Relaxed point defects in LiK3Nb4O12 (P4mm)

Each is one defect in a periodic cell, named by the atoms that it adds and removes. Nearby atoms may have rearranged, and its site needn't be the most stable one. Unless it was free, the lattice is the bulk crystal's, which may come from another functional.

Nb in place of one O atom (K12Li4Nb17O47, charge +7), loosely relaxed in r2SCAN:
80
Lattice="-7.9298 -7.9298 0 7.9298 -7.9298 0 0 -7.9298 8.2221" pbc="T T T"
K 0.012 -11.996 0.037
K -4.064 -7.93 0.046
K 0.011 -3.864 0.038
K -3.948 -11.895 0.071
K 3.981 -11.895 0.071
K 4.113 -7.929 0.088
O -1.952 -9.883 0.17
O 1.998 -9.902 0.167
O -1.953 -5.978 0.171
O 1.998 -5.957 0.168
O -1.364 -14.383 0.524
O 6.566 -9.406 0.523
O 1.468 -14.561 0.642
O -6.462 -9.229 0.642
Nb -0.087 -15.859 1.172
Nb -1.969 -9.876 2.019
Nb 1.92 -9.851 2.006
Nb -1.97 -5.982 2.02
Nb 1.92 -6.008 2.006
O 3.913 -13.988 2.145
O -3.933 -13.834 2.118
O -1.842 -11.924 2.146
O 1.841 -11.933 2.094
O 3.996 -9.953 2.118
O -4.017 -9.8 2.142
O -1.843 -3.935 2.145
O 1.841 -3.926 2.094
Nb -2.07 -13.84 2.315
Nb 2.005 -13.746 2.331
Nb -5.924 -10.043 2.33
Nb 5.859 -9.948 2.315
O 0.008 -9.825 2.284
O -1.901 -7.93 2.316
O 1.968 -7.929 2.299
O 0.008 -6.032 2.286
O -1.969 -15.86 2.527
O 0.14 -17.194 2.732
O 0.14 -14.525 2.732
Li -0.013 -7.928 2.948
Li -0.553 -15.86 4.104
K -3.985 -15.859 4.248
O -5.839 -13.766 4.175
O 5.893 -13.799 4.227
K -3.932 -11.879 4.25
O -2.037 -9.99 4.226
O 2.09 -10.024 4.175
K -0.01 -19.816 4.251
O -1.996 -17.908 4.324
O 2.128 -17.83 4.316
K 4.021 -15.859 4.264
O 2.128 -13.888 4.317
O -1.996 -13.812 4.325
K -0.01 -11.903 4.252
K 3.998 -11.911 4.251
Nb -5.947 -13.867 6
Nb 1.983 -9.924 6
Nb 5.945 -13.883 6.056
Nb -1.986 -9.907 6.055
O -5.951 -15.861 6.215
O -7.875 -13.931 6.24
O 0.054 -9.862 6.239
Nb -2.007 -17.862 6.265
O 0.054 -17.787 6.35
Nb 1.982 -17.837 6.253
O -1.832 -15.861 6.299
Nb -2.007 -13.857 6.265
Nb 1.982 -13.883 6.254
O -1.855 -7.931 6.267
Li 0.056 -7.931 6.263
O 2.023 -19.853 6.402
O -1.907 -19.844 6.422
O -3.954 -17.818 6.392
O 4.048 -17.825 6.442
O 1.997 -15.861 6.422
O -3.954 -13.906 6.393
O 0.054 -13.934 6.354
O 4.048 -13.899 6.443
O -1.908 -11.878 6.422
O 2.022 -11.868 6.402
Li 0.034 -15.861 7.094

Nb in place of one O atom (K12Li4Nb17O47, charge +6, atomic moments summing to 0.8 μB), relaxed in r2SCAN:
80
Lattice="-7.9298 -7.9298 0 7.9298 -7.9298 0 0 -7.9298 8.2221" pbc="T T T"
K 3.991 -11.953 0.111
K -0.013 -11.92 0.104
K -3.939 -11.837 0.11
K -3.798 -7.93 0.13
K 4.033 -7.93 0.091
K -0.013 -3.94 0.104
O -1.909 -13.922 0.236
O 2.029 -9.953 0.223
O 6.022 -9.868 0.236
O 2.029 -5.907 0.223
O -1.97 -9.948 0.268
O -1.969 -5.912 0.269
O 1.908 -14.315 0.381
O -6.022 -9.477 0.38
Nb -7.213 -7.931 0.472
O 0.141 -17.2 2.119
O 0.141 -14.52 2.119
Nb -2.02 -13.895 2.085
Nb -1.933 -9.912 2.105
Nb 1.991 -9.86 2.08
Nb 5.91 -9.893 2.085
Nb 1.99 -5.999 2.079
Nb -1.934 -5.946 2.106
O -6.091 -11.856 2.236
O 1.839 -11.934 2.236
O -2.137 -15.86 2.331
O 3.903 -13.976 2.275
O -3.962 -13.788 2.257
O -1.838 -11.938 2.296
O 6.092 -11.851 2.297
O 3.968 -10.003 2.258
O -4.027 -9.813 2.273
O 0.038 -9.834 2.32
O -1.901 -7.93 2.337
O 1.986 -7.93 2.272
O 0.038 -6.024 2.322
Nb 2.012 -13.749 2.401
Nb -5.917 -10.041 2.401
Li -0.002 -7.929 2.762
Li -0.561 -15.86 3.651
K -3.948 -15.859 4.241
K -0.023 -19.863 4.315
O -1.807 -17.736 4.318
O 1.927 -17.749 4.319
K 4.058 -15.86 4.317
O -1.809 -13.983 4.318
O 1.926 -13.97 4.319
O -5.912 -13.901 4.311
O 5.937 -13.842 4.343
K -3.884 -11.924 4.275
K -0.023 -11.855 4.315
K 4.046 -11.866 4.276
O -1.993 -9.949 4.342
O 2.019 -9.889 4.31
Li -0.08 -7.93 5.835
Nb 2.024 -9.93 6.15
Nb -1.937 -17.82 6.196
Nb -5.906 -13.86 6.15
Nb -1.938 -13.898 6.196
Nb 5.957 -13.858 6.2
Nb -1.972 -9.931 6.199
Nb 1.995 -17.826 6.334
O 5.99 -15.86 6.35
Nb 1.994 -13.893 6.334
O 0.001 -21.855 6.389
O 1.977 -19.863 6.422
O -1.991 -19.787 6.379
O 3.94 -17.847 6.378
O -3.965 -17.728 6.351
O -3.965 -13.993 6.354
O 3.94 -13.875 6.38
O -1.991 -11.934 6.38
O 1.977 -11.857 6.422
O 0.001 -9.866 6.386
O 0.036 -17.811 6.475
O -1.85 -15.86 6.507
O 1.933 -15.86 6.51
O 0.036 -13.911 6.477
O -6.26 -15.861 6.615
Li -0.008 -15.86 7.179

Nb in place of one K atom (K11Li4Nb17O48, charge +4), loosely relaxed in r2SCAN:
80
Lattice="-7.9298 -7.9298 0 7.9298 -7.9298 0 0 -7.9298 8.2221" pbc="T T T"
O -2.019 -13.867 0.131
K 3.956 -11.983 0.094
K -0.01 -11.903 0.112
K -3.973 -11.807 0.095
O 2.035 -9.935 0.122
O 5.913 -9.922 0.129
K 3.954 -7.932 0.084
O 2.037 -5.927 0.123
K -0.007 -3.957 0.112
O -5.324 -9.315 0.394
O -2.586 -9.319 0.363
O -5.324 -6.545 0.392
O -2.583 -6.539 0.362
Nb -2.017 -13.868 1.978
Nb 1.933 -9.929 1.967
Nb 5.913 -9.926 1.978
Nb 1.934 -5.939 1.968
O 0.046 -17.766 2.081
O 0.047 -13.951 2.083
O 1.989 -11.953 2.104
O -5.941 -11.837 2.103
O -1.946 -11.829 2.092
O -0.012 -9.846 2.121
O -0.013 -6.012 2.12
O -1.946 -4.03 2.09
O -1.926 -15.859 2.233
Nb 2.011 -13.969 2.183
O -3.952 -13.871 2.206
O 3.978 -9.92 2.202
Nb -5.919 -9.828 2.183
Nb -2.086 -9.831 2.174
O 1.963 -7.93 2.221
Nb -2.085 -6.034 2.174
O 3.981 -13.884 2.605
O -3.949 -9.904 2.608
O 1.868 -15.859 2.698
O -1.831 -7.929 2.66
Li -0.065 -15.86 2.865
Li 0.082 -7.93 2.905
K 0.001 -11.891 4.065
K 3.962 -7.931 4.064
K 0.002 -3.97 4.065
K -3.969 -11.954 4.191
K 3.961 -11.838 4.191
O 1.898 -17.963 4.348
O -1.908 -17.86 4.253
O -6.005 -13.876 4.257
O -1.908 -13.86 4.257
O 1.898 -13.758 4.35
O 1.927 -9.917 4.256
K 3.968 -15.859 4.356
O 6.056 -13.767 4.359
O -1.875 -10.022 4.358
Nb -1.921 -17.857 6.077
Nb -6.024 -13.873 6.075
Nb -1.921 -13.864 6.081
Nb 1.908 -9.919 6.074
Nb 1.992 -17.836 6.19
Nb 1.992 -13.884 6.191
Nb 5.947 -13.884 6.196
Nb -1.982 -9.904 6.196
O 3.963 -17.855 6.286
O 3.963 -13.866 6.288
O 1.983 -19.901 6.414
O -2.006 -19.751 6.421
O -3.977 -17.556 6.377
O 1.941 -15.86 6.364
O 5.961 -15.86 6.371
O -3.978 -14.165 6.377
O -2.004 -11.969 6.422
O 1.983 -11.82 6.414
O 0.042 -21.955 6.543
O -0.051 -17.71 6.525
O -5.813 -15.861 6.51
O -2.129 -15.861 6.486
O -0.05 -14.012 6.528
O 0.043 -9.767 6.538
Li 0.025 -15.861 7.274
Li -0.071 -7.931 7.331
Nb -3.966 -15.862 7.75

Nb in place of one Li atom (K12Li3Nb17O48, charge +4), loosely relaxed in r2SCAN:
80
Lattice="-7.9298 -7.9298 0 7.9298 -7.9298 0 0 -7.9298 8.2221" pbc="T T T"
O -2.015 -13.84 0.14
O 2.04 -13.827 0.141
K -0.002 -11.942 0.079
O -5.887 -9.965 0.15
O 5.91 -9.952 0.139
K -4.013 -7.93 0.089
K 4.015 -7.929 0.08
K 0 -3.916 0.084
O -2.093 -10.038 0.241
O -2.098 -5.823 0.24
O 2.122 -5.836 0.25
O 2.12 -10.028 0.251
Nb -2.019 -13.847 1.957
Nb 2.01 -13.847 1.964
Nb -5.919 -9.945 1.975
Nb 5.911 -9.941 1.957
Nb -1.972 -9.908 2.085
Nb 1.978 -9.909 2.085
Nb -1.97 -5.953 2.084
Nb 1.975 -5.957 2.088
O -0.001 -9.849 2.215
O -1.934 -7.927 2.222
O 1.913 -7.928 2.233
O -0.002 -6.003 2.218
O -0.015 -17.604 2.327
O 1.765 -15.854 2.333
O -0.013 -14.103 2.334
O -3.912 -13.939 2.319
O 3.906 -13.933 2.311
O -1.921 -11.95 2.316
O 1.902 -11.951 2.321
O -6.027 -11.836 2.323
O 6.009 -11.834 2.316
O -4.02 -9.852 2.318
O 4.017 -9.845 2.322
O -1.791 -15.856 2.359
Li -0.003 -7.933 2.953
Nb -0.011 -15.853 3.59
K -0.011 -19.768 4.221
K -3.926 -15.857 4.215
K 3.898 -15.854 4.217
O -5.945 -13.888 4.249
O 5.964 -13.882 4.238
K -3.971 -11.901 4.215
K -0.009 -11.945 4.219
K 3.955 -11.882 4.214
O -1.955 -9.902 4.24
O 1.981 -9.903 4.253
O 1.418 -17.28 4.462
O -1.379 -17.246 4.511
O -1.383 -14.467 4.518
O 1.402 -14.453 4.484
Nb -6 -13.873 6.099
Nb 5.902 -13.862 6.088
Nb -2.025 -9.895 6.09
Nb 1.932 -9.896 6.102
O -1.917 -19.788 6.223
O 1.972 -19.787 6.217
O -3.897 -17.801 6.184
O 3.943 -17.817 6.209
O -3.896 -13.93 6.188
O 3.942 -13.915 6.215
O -1.912 -11.946 6.216
O 1.967 -11.947 6.214
Nb -1.954 -17.755 6.312
Nb 1.875 -17.77 6.291
Nb -1.952 -13.936 6.314
Nb 1.867 -13.935 6.302
O 0.013 -21.867 6.359
O -5.973 -15.863 6.39
O 6.02 -15.863 6.365
O 0.014 -9.863 6.366
O 0.025 -17.782 6.787
O -1.886 -15.865 6.823
O 1.958 -15.868 6.769
O 0.023 -13.957 6.808
Li -0.007 -7.929 6.949
Li 0.01 -15.87 7.535
K -3.963 -11.89 8.187
K 3.966 -11.897 8.191

One interstitial K atom (K25Li8Nb32O96, charge +1), relaxed in r2SCAN:
161
Lattice="7.9298 7.9298 -8.2221 7.9298 -7.9298 -8.2221 -7.9298 7.9298 -8.2221" pbc="T T T"
Nb 5.93 5.941 -22.559
Nb 9.913 5.941 -22.559
Nb 5.929 9.923 -22.56
O 7.931 6.026 -22.318
O 6.029 7.931 -22.339
Li 7.919 7.934 -21.499
K 3.971 3.974 -20.454
K 3.971 11.887 -20.453
K 7.928 3.967 -20.439
K 3.961 7.931 -20.435
O 5.943 5.944 -20.324
Nb 2.001 2.005 -18.486
Nb 5.955 1.979 -18.48
Nb 9.896 1.979 -18.479
Nb 13.85 2.005 -18.484
Nb 1.969 5.959 -18.478
Nb 5.942 5.951 -18.464
Nb 9.902 5.951 -18.464
Nb 1.969 9.902 -18.479
Nb 5.942 9.91 -18.465
Nb 2.001 13.857 -18.486
O 3.971 1.953 -18.266
O 11.893 1.951 -18.263
O 1.962 3.968 -18.28
O 5.979 3.965 -18.291
O 9.891 3.964 -18.292
O 3.966 5.977 -18.276
O 3.966 9.883 -18.279
O 1.963 11.892 -18.28
O 7.932 1.92 -18.207
O 7.932 6.011 -18.197
O 1.927 7.93 -18.233
O 6.017 7.93 -18.22
Li 7.927 7.931 -17.648
K -0.002 0.001 -16.274
K 3.968 0.001 -16.335
K 11.886 0.001 -16.332
K -0.001 3.968 -16.338
K 3.961 3.964 -16.341
K 7.928 3.969 -16.329
K 11.895 3.962 -16.34
K 3.966 7.931 -16.326
K -0.001 11.894 -16.339
O 1.967 1.967 -16.211
O 5.941 1.989 -16.215
O 9.917 1.988 -16.215
O 13.892 1.965 -16.21
O 1.989 5.942 -16.215
O 5.923 5.922 -16.218
O 1.988 9.919 -16.217
Nb 5.949 -1.973 -14.366
Nb 9.893 -1.973 -14.366
Nb 5.95 1.977 -14.367
Nb 9.893 1.977 -14.367
Nb 5.934 5.942 -14.364
Nb 9.914 5.942 -14.365
Nb -1.981 5.959 -14.367
Nb 1.969 5.959 -14.366
Nb -1.98 9.904 -14.368
Nb 1.969 9.904 -14.368
Nb 5.934 9.921 -14.365
Nb 1.984 1.993 -14.338
O 3.966 -1.951 -14.161
O 11.897 -1.95 -14.163
O 3.966 1.953 -14.162
O 11.896 1.951 -14.164
O -1.951 3.963 -14.179
O 1.961 3.965 -14.179
O 5.978 3.961 -14.181
O 9.893 3.96 -14.183
O 3.962 5.975 -14.165
O 6.012 7.931 -14.15
O 3.962 9.885 -14.169
O -1.95 11.898 -14.18
O 1.959 11.896 -14.181
O 7.931 -1.918 -14.088
O 1.914 0.001 -14.122
O 6.015 0.001 -14.109
O 9.857 0.001 -14.112
O 0.002 1.907 -14.102
O 7.931 1.918 -14.091
O 0.002 6.01 -14.087
O 7.933 6.006 -14.124
O -1.912 7.931 -14.114
O 1.925 7.93 -14.116
O 0.002 9.851 -14.09
Li 7.926 0.001 -13.497
Li -0.003 7.931 -13.498
K 3.955 -3.956 -12.231
K 7.928 -3.966 -12.226
K 3.963 0.001 -12.212
K -0.002 3.965 -12.217
K 3.955 3.958 -12.23
K 7.928 3.967 -12.225
K -3.965 7.931 -12.225
K 3.964 7.931 -12.223
O 1.987 -1.986 -12.102
O 5.937 -1.999 -12.102
O 9.923 -1.998 -12.104
O -1.985 1.985 -12.104
O 1.985 1.986 -12.103
O 5.938 2 -12.104
O 9.922 1.999 -12.105
O -1.998 5.936 -12.104
O 1.998 5.937 -12.104
O 5.91 5.909 -12.116
O -1.996 9.925 -12.106
O 1.997 9.924 -12.105
Li 7.924 7.93 -10.778
Nb 5.944 -1.97 -10.255
Nb 5.944 1.972 -10.256
Nb 5.92 5.926 -10.261
Nb -1.975 5.953 -10.256
Nb 1.966 5.953 -10.256
Nb 1.972 1.981 -10.243
O 7.933 -6.023 -10.109
O 5.978 -3.962 -10.054
O 3.969 -1.954 -10.052
O 3.969 1.954 -10.055
O -1.951 3.966 -10.07
O 1.962 3.967 -10.07
O 5.977 3.963 -10.055
O 7.933 6.021 -10.108
O -6.015 7.93 -10.129
O 6.027 7.93 -10.129
O 7.932 -1.919 -9.988
O 1.927 0.001 -10
O 6.016 0.001 -10.005
O 0.003 1.921 -9.977
O 7.932 1.921 -9.991
O -3.959 5.977 -10.04
O 0.002 6.011 -9.982
O 3.963 5.979 -10.039
O -1.914 7.931 -10.013
O 1.925 7.931 -10.013
Li 7.926 0.002 -9.395
Li -0.004 7.931 -9.395
K 3.96 0.001 -8.104
K -3.969 3.968 -8.118
K -0.002 3.963 -8.107
K 3.965 3.969 -8.118
O 2.008 -2.009 -7.997
O 5.942 -1.99 -7.992
O -2.007 2.007 -7.997
O 2.007 2.008 -7.998
O 5.943 1.991 -7.994
O -1.99 5.943 -7.992
O 1.988 5.943 -7.992
O -5.965 5.965 -7.988
O 5.964 5.967 -7.988
Nb 1.984 1.991 -6.144
O -1.953 3.97 -5.96
O 1.965 3.971 -5.962
O 3.973 -1.954 -5.945
O 1.93 0.001 -5.933
O 0.003 1.925 -5.905
O 3.973 1.955 -5.948
Li -0.001 0.001 -5.695
O 2.022 -2.02 -3.896
O -2.021 2.021 -3.894
O 2.022 2.02 -3.897
